Relaxed structures: R-3m Bi2Te2S(0001) on R-3c Al2O3(0001)

4 cells of Bi2Te2S(0001) on 3 of Al2O3(0001), with [11-20] along [10-10]; the film is strained by −3.4% and −3.4% in the plane and +3.9% along its normal. The learned potential PET-MAD placed the film on the substrate, for up to three pairs of terminations. DFT then relaxed up to 6 Å on each side of the interface, with the rest of the substrate held and the rest of the film rigid, and the same atoms of each slab alone.

The interface (48 Al, 24 Bi, 72 O, 12 S and 24 Te atoms), relaxed in r2SCAN+rVV10:
180
Lattice="0 8.2256 0 -7.1236 -4.1128 0 0 0 60.48" pbc="T T F"
Al -2.374 -1.37 6.816
Al -4.748 2.742 6.816
Al 0.001 2.742 6.816
O -6.32 -2.845 7.009
O -4.053 -1.332 7.008
O -6.249 0.062 7.009
O -1.5 0.062 7.009
O -3.945 1.268 7.009
O -6.427 2.781 7.008
O -1.678 2.781 7.008
O -3.874 4.175 7.009
O -1.571 5.381 7.009
Al -2.374 1.37 7.891
Al -4.749 5.483 7.891
Al 0 5.483 7.891
Al -4.749 0 8.155
Al 0 0 8.155
Al -2.374 4.112 8.155
O -5.489 -1.463 9.155
O -3.112 0.089 9.156
O -5.646 1.371 9.156
O -0.896 1.371 9.156
O -3.115 2.649 9.155
O -5.486 4.202 9.156
O -0.737 4.202 9.156
O -3.271 5.484 9.156
O -0.74 6.762 9.155
Al -4.749 2.741 10.03
Al 0 2.741 10.03
Al -2.374 6.854 10.03
Al -4.749 -2.742 10.487
Al -2.375 1.371 10.487
Al 0 5.484 10.487
O -6.396 -2.631 11.333
O -3.829 -1.371 11.333
O -6.396 -0.111 11.333
O -1.647 -0.111 11.333
O -4.022 1.482 11.333
O -6.203 2.742 11.333
O -1.454 2.742 11.333
O -4.022 4.001 11.333
O -1.647 5.595 11.333
Al -4.749 0 12.171
Al 0 0 12.171
Al -2.374 4.113 12.171
Al -2.374 -1.371 12.653
Al -4.749 2.742 12.653
Al 0 2.742 12.653
O -5.476 -1.259 13.491
O -3.295 0 13.491
O -5.476 1.26 13.491
O -0.727 1.259 13.491
O -3.102 2.853 13.491
O -5.669 4.113 13.491
O -0.92 4.113 13.491
O -3.102 5.372 13.491
O -0.727 6.966 13.491
Al -4.749 -2.742 14.329
Al -2.374 1.371 14.329
Al 0 5.484 14.329
Al -4.749 0 14.812
Al 0 0 14.812
Al -2.374 4.113 14.812
O -6.203 -2.742 15.65
O -4.022 -1.482 15.65
O -6.396 0.111 15.65
O -1.647 0.111 15.65
O -3.829 1.371 15.65
O -6.396 2.63 15.65
O -1.647 2.631 15.65
O -4.022 4.224 15.65
O -1.454 5.484 15.65
Al -2.374 -1.371 16.488
Al -4.749 2.742 16.488
Al 0 2.742 16.488
Al -4.749 -2.742 16.971
Al -2.374 1.371 16.971
Al 0 5.484 16.971
O -5.669 -1.371 17.809
O -3.102 -0.111 17.809
O -5.476 1.482 17.809
O -0.727 1.482 17.809
O -3.295 2.742 17.809
O -5.476 4.001 17.809
O -0.727 4.001 17.809
O -3.102 5.595 17.809
O -0.92 6.855 17.809
Al 0 -0.001 18.65
Al -4.752 -0.001 18.652
Al -2.371 4.114 18.652
Al -2.377 -1.368 19.12
Al -4.746 2.744 19.112
Al -0.002 2.74 19.119
O -6.382 -2.835 19.991
O -4.018 -1.282 19.99
O -6.22 -0.001 19.976
O -1.474 0.01 19.978
O -4.008 1.281 19.991
O -6.383 2.837 19.977
O -1.644 2.83 19.984
O -3.854 4.116 19.999
O -1.643 5.386 19.974
Al -4.75 -2.736 20.995
Al -2.372 1.368 20.987
Al -0.004 5.482 20.958
Al -7.123 -4.11 21.24
Al -4.75 -0.01 21.246
Al -2.375 4.121 21.247
O -3.184 0.098 22.144
O -5.629 1.305 22.108
O -0.87 1.302 22.143
O -5.555 4.209 22.146
O -0.801 4.222 22.113
O -3.238 5.435 22.149
O -0.696 6.81 22.096
O -5.461 -1.407 22.156
O -3.062 2.708 22.151
Al -4.745 2.731 22.326
Al -2.359 -1.361 22.431
Al -0.018 2.747 22.402
Te -4.825 1.18 25.208
Te -1.281 3.211 25.2
Te -4.839 5.301 25.209
Te -1.305 7.357 25.211
Bi -0.093 5.281 26.989
Bi -3.629 -0.895 27.074
Bi -0.066 1.236 27.066
Bi -3.711 3.236 27.077
S -6.067 -0.894 28.836
S -5.99 3.225 28.841
S -2.468 1.187 28.884
S -2.469 5.317 28.862
Bi -4.839 1.19 30.655
Bi -1.277 3.247 30.655
Bi -4.839 5.303 30.655
Bi -1.277 7.359 30.655
Te -3.652 -0.869 32.502
Te -0.091 1.188 32.502
Te -3.652 3.244 32.502
Te -0.091 5.3 32.502
Te -6.022 -0.865 35.805
Te -2.461 1.192 35.805
Te -6.022 3.248 35.805
Te -2.461 5.304 35.805
Bi -4.833 1.192 37.648
Bi -1.271 3.249 37.648
Bi -4.833 5.305 37.648
Bi -1.271 7.361 37.648
S -3.647 -0.867 39.448
S -0.085 1.19 39.448
S -3.647 3.246 39.448
S -0.085 5.302 39.448
Bi -6.026 -0.866 41.244
Bi -2.464 1.19 41.244
Bi -6.026 3.247 41.244
Bi -2.464 5.303 41.244
Te -4.84 1.188 43.091
Te -1.278 3.244 43.091
Te -4.84 5.3 43.091
Te -1.278 7.357 43.091
Te -3.648 -0.865 46.394
Te -0.086 1.192 46.394
Te -3.648 3.248 46.394
Te -0.086 5.304 46.394
Bi -6.02 -0.864 48.238
Bi -2.459 1.192 48.238
Bi -6.02 3.249 48.238
Bi -2.459 5.305 48.238
S -4.836 1.187 50.029
S -1.274 3.244 50.029
S -4.836 5.3 50.029
S -1.274 7.356 50.029
Bi -3.648 -0.864 51.832
Bi -0.086 1.193 51.832
Bi -3.648 3.249 51.832
Bi -0.086 5.306 51.832
Te -6.02 -0.867 53.675
Te -2.458 1.189 53.675
Te -6.02 3.245 53.675
Te -2.458 5.302 53.675

The strained slab of R-3m Bi2Te2S(0001) alone (24 Bi, 12 S and 24 Te atoms), relaxed in r2SCAN+rVV10:
60
Lattice="0 8.2256 0 -7.1236 -4.1128 0 0 0 43.2" pbc="T T F"
Te -4.837 1.202 7.371
Te -1.276 3.259 7.371
Te -4.837 5.315 7.371
Te -1.276 7.371 7.371
Bi -3.652 -0.854 9.213
Bi -0.09 1.203 9.213
Bi -3.652 3.259 9.213
Bi -0.09 5.315 9.213
S -6.03 -0.859 11.018
S -2.468 1.198 11.018
S -6.03 3.254 11.018
S -2.468 5.311 11.018
Bi -4.842 1.198 12.809
Bi -1.28 3.255 12.809
Bi -4.842 5.311 12.809
Bi -1.28 7.367 12.809
Te -3.656 -0.861 14.655
Te -0.094 1.196 14.655
Te -3.656 3.252 14.655
Te -0.094 5.309 14.655
Te -6.026 -0.856 17.959
Te -2.464 1.2 17.959
Te -6.026 3.256 17.959
Te -2.464 5.313 17.959
Bi -4.837 1.2 19.802
Bi -1.275 3.257 19.802
Bi -4.837 5.313 19.802
Bi -1.275 7.37 19.802
S -3.651 -0.859 21.602
S -0.089 1.198 21.602
S -3.651 3.254 21.602
S -0.089 5.311 21.602
Bi -6.029 -0.858 23.398
Bi -2.468 1.198 23.398
Bi -6.029 3.255 23.398
Bi -2.468 5.311 23.398
Te -4.843 1.196 25.244
Te -1.281 3.252 25.244
Te -4.843 5.309 25.244
Te -1.281 7.365 25.244
Te -3.651 -0.857 28.548
Te -0.09 1.2 28.548
Te -3.651 3.256 28.548
Te -0.09 5.313 28.548
Bi -6.024 -0.856 30.391
Bi -2.462 1.2 30.391
Bi -6.024 3.257 30.391
Bi -2.462 5.313 30.391
S -4.84 1.196 32.183
S -1.278 3.252 32.183
S -4.84 5.308 32.183
S -1.278 7.365 32.183
Bi -3.651 -0.855 33.985
Bi -0.089 1.201 33.985
Bi -3.651 3.257 33.985
Bi -0.089 5.314 33.985
Te -6.023 -0.859 35.829
Te -2.461 1.197 35.829
Te -6.023 3.254 35.829
Te -2.461 5.31 35.829
